Relaxed surfaces of BiLi7Ca (P3m1)

Miller indices refer to the conventional cell with roughly a = 4.8 Å, c = 9.9 Å. A slab's termination, or an adsorbate's site, needn't be the most stable one. Unless it was free, the lattice is the bulk crystal's, which may come from another functional.

A (0001) slab (1 Bi, 1 Ca and 7 Li atoms), relaxed in RPBE with the first 6 atoms held:
9
Lattice="4.8824 0 0 -2.4412 4.2282 0 0 0 23.577" pbc="T T F"
Li 2.441 1.409 6.102
Li 0 0 7.351
Li 0 2.819 8.193
Li 2.441 1.409 9.218
Bi 0 0 10.221
Li 0 2.819 11.209
Li 2.441 1.409 12.226
Li 0 0 13.044
Ca 0 2.819 14.873

A (0001) slab with N added as an adsorbate (3 Bi, 3 Ca, 21 Li and 1 N atoms), relaxed in RPBE with the first 18 atoms held:
28
Lattice="0 8.4565 0 -7.3235 4.2282 0 0 0 23.577" pbc="T T F"
Li -2.441 1.409 6.102
Li -4.882 5.638 6.102
Li 0 5.638 6.102
Li 0 0 7.351
Li -2.441 4.228 7.351
Li -4.882 8.456 7.351
Li -4.882 2.819 8.193
Li 0 2.819 8.193
Li -2.441 7.047 8.193
Li -2.441 1.409 9.218
Li -4.882 5.638 9.218
Li 0 5.638 9.218
Bi 0 0 10.221
Bi -2.441 4.228 10.221
Bi -4.882 8.456 10.221
Li -4.882 2.819 11.209
Li 0 2.819 11.209
Li -2.441 7.047 11.209
Li -4.972 5.693 12.137
Li -2.444 9.76 12.137
Li -7.231 9.917 12.133
Li -2.44 4.227 12.956
Li -7.321 4.229 13.195
Li -4.883 8.459 13.206
N -2.436 4.231 14.907
Ca -0.555 3.112 14.974
Ca -4.345 3.16 14.981
Ca -2.412 6.419 14.971

A (0001) slab (3 Bi, 3 Ca and 21 Li atoms), relaxed in RPBE with the first 18 atoms held:
27
Lattice="0 8.4565 0 -7.3235 4.2282 0 0 0 23.577" pbc="T T F"
Li -2.441 1.409 6.102
Li -4.882 5.638 6.102
Li 0 5.638 6.102
Li 0 0 7.351
Li -2.441 4.228 7.351
Li -4.882 8.456 7.351
Li -4.882 2.819 8.193
Li 0 2.819 8.193
Li -2.441 7.047 8.193
Li -2.441 1.409 9.218
Li -4.882 5.638 9.218
Li 0 5.638 9.218
Bi 0 0 10.221
Bi -2.441 4.228 10.221
Bi -4.882 8.456 10.221
Li -4.882 2.819 11.209
Li 0 2.819 11.209
Li -2.441 7.047 11.209
Li -4.883 5.639 12.211
Li -7.323 9.866 12.211
Li -2.441 9.865 12.211
Li -2.439 4.23 13.055
Li -4.885 8.459 13.061
Li -7.322 12.681 13.059
Ca -4.868 2.831 14.907
Ca -0.011 2.815 14.905
Ca -2.443 7.04 14.905

A (0001) slab (2 Bi, 2 Ca and 14 Li atoms), relaxed in r2SCAN+rVV10 with the first 9 atoms held:
18
Lattice="4.7989 0 0 -2.3995 4.156 0 0 0 33.5044" pbc="T T F"
Li 0 2.771 12.436
Li 2.399 1.385 13.378
Li 0 0 14.309
Ca 0 2.771 16.024
Li 2.399 1.385 17.481
Li 0 0 18.506
Li 0 2.771 19.545
Li 2.399 1.385 20.442
Bi 0 0 21.446
Li 2.399 1.385 7.333
Li 0 0 8.65
Li 0 2.771 9.494
Li 2.399 1.385 10.458
Bi 0 0 11.487
Li 0 2.771 22.45
Li 2.399 1.385 23.389
Li 0 0 24.237
Ca 0 2.771 26.112

A (0001) slab (2 Bi, 2 Ca and 14 Li atoms), relaxed in r2SCAN+rVV10 with the first 9 atoms held:
18
Lattice="4.7989 0 0 -2.3995 4.156 0 0 0 33.2463" pbc="T T F"
Li 2.399 1.385 11.928
Bi 0 0 12.932
Li 0 2.771 13.892
Li 2.399 1.385 14.834
Li 0 0 15.766
Ca 0 2.771 17.481
Li 2.399 1.385 18.937
Li 0 0 19.963
Li 0 2.771 21.002
Ca 0 2.771 7.281
Li 2.399 1.385 9.014
Li 0 0 9.931
Li 0 2.771 10.988
Li 2.399 1.385 21.819
Bi 0 0 22.948
Li 0 2.771 23.952
Li 2.399 1.385 24.552
Li 0 0 25.97

A (10-11) slab (3 Bi, 3 Ca and 21 Li atoms), relaxed in r2SCAN+rVV10 with the first 9 atoms held:
27
Lattice="4.7989 0 0 2.3995 10.802 0 0 0 26.0053" pbc="T T F"
Li 2.399 5.628 11.346
Li 4.799 3.308 11.88
Ca 2.399 0.484 12.204
Li 2.399 8.311 12.464
Bi 4.799 6.022 13.011
Li 2.399 3.734 13.558
Li 4.799 1.296 14.043
Li 4.799 8.637 14.101
Li 2.399 6.375 14.659
Li 4.799 7.019 7.742
Ca 4.799 2.332 8.021
Li 2.399 5.039 8.152
Li 4.799 10.038 8.658
Bi 2.399 7.773 9.129
Li 4.799 5.223 9.903
Li 2.399 2.743 10.066
Li 2.399 10.44 10.221
Li 4.799 7.985 10.789
Li 4.799 4.067 15.195
Li 2.399 1.682 15.741
Ca 2.399 9.752 16.123
Li 4.799 6.829 16.21
Bi 2.399 4.356 16.925
Li 4.799 2.335 17.377
Li 2.399 6.979 17.98
Li 4.799 5.166 18.391
Li 4.799 8.932 18.548

A (10-10) slab (3 Bi, 3 Ca and 21 Li atoms), relaxed in r2SCAN+rVV10 with the first 9 atoms held:
27
Lattice="4.7989 0 0 0 9.9705 0 0 0 26.1026" pbc="T T F"
Li 2.399 1.92 11.666
Li 2.399 6.023 11.666
Li 2.399 8.985 11.666
Bi 0 0.018 13.051
Li 0 2.852 13.051
Li 0 7.049 13.051
Li 2.399 0.979 14.437
Ca 2.399 4.567 14.437
Li 2.399 8.088 14.437
Li 0 5.016 7.193
Li 0 1.575 7.676
Li 0 8.529 7.695
Li 2.399 2.939 8.622
Li 2.399 6.838 8.773
Bi 2.399 9.917 8.8
Li 0 0.912 10.289
Ca 0 4.535 10.326
Li 0 8.027 10.364
Li 0 2.071 15.836
Li 0 9.068 15.755
Li 0 6.006 15.915
Li 2.399 7.048 17.245
Bi 2.399 0.03 17.25
Li 2.399 2.914 17.378
Li 0 8.346 18.331
Li 0 1.281 18.505
Ca 0 4.841 18.809

A (20-23) slab (6 Bi, 6 Ca and 42 Li atoms), relaxed in r2SCAN+rVV10 with the first 18 atoms held:
54
Lattice="4.7989 0 0 2.3995 23.518 0 0 0 24.3364" pbc="T T F"
Li 2.399 0.215 11.034
Li 2.399 10.817 11.127
Li 2.399 21.41 11.215
Bi 4.799 8.47 11.294
Li 4.799 19.01 11.349
Ca 4.799 13.795 11.356
Li 4.799 3.638 11.541
Li 2.399 6.123 11.461
Li 2.399 16.634 11.497
Li 4.799 10.872 12.796
Li 4.799 21.474 12.889
Li 2.399 8.549 12.977
Ca 4.799 0.934 13.118
Li 4.799 6.149 13.111
Bi 2.399 19.127 13.056
Li 4.799 16.781 13.222
Li 2.399 3.773 13.259
Li 2.399 14.296 13.303
Li 4.799 2.544 7.056
Li 2.4 5.953 7.413
Li 4.798 9.063 7.392
Li 4.799 12.425 7.39
Li 2.399 0.181 7.646
Ca 2.399 16.152 7.603
Bi 2.399 10.73 7.881
Li 2.399 21.331 7.944
Li 4.799 18.92 7.96
Li 2.399 13.188 9.197
Li 4.799 0.507 9.448
Ca 2.399 3.181 9.508
Li 2.399 8.388 9.514
Bi 4.799 21.37 9.479
Li 4.799 6.061 9.55
Li 4.799 10.724 9.569
Li 4.799 16.471 9.68
Li 2.399 18.937 9.757
Li 4.799 8.704 14.591
Li 4.799 19.23 14.575
Li 2.399 16.742 14.747
Li 2.399 21.402 14.804
Li 4.799 4.082 14.871
Bi 2.4 6.049 14.944
Ca 2.399 11.677 15.082
Li 4.799 23.321 15.123
Li 4.799 14.628 15.307
Li 2.4 2.577 15.996
Li 2.4 8.51 16.337
Li 2.4 18.822 16.349
Li 4.8 6.612 16.517
Bi 4.799 17.288 16.614
Li 4.799 0.29 16.821
Li 4.799 10.175 17.307
Li 2.4 15.887 17.375
Ca 4.799 20.876 17.428
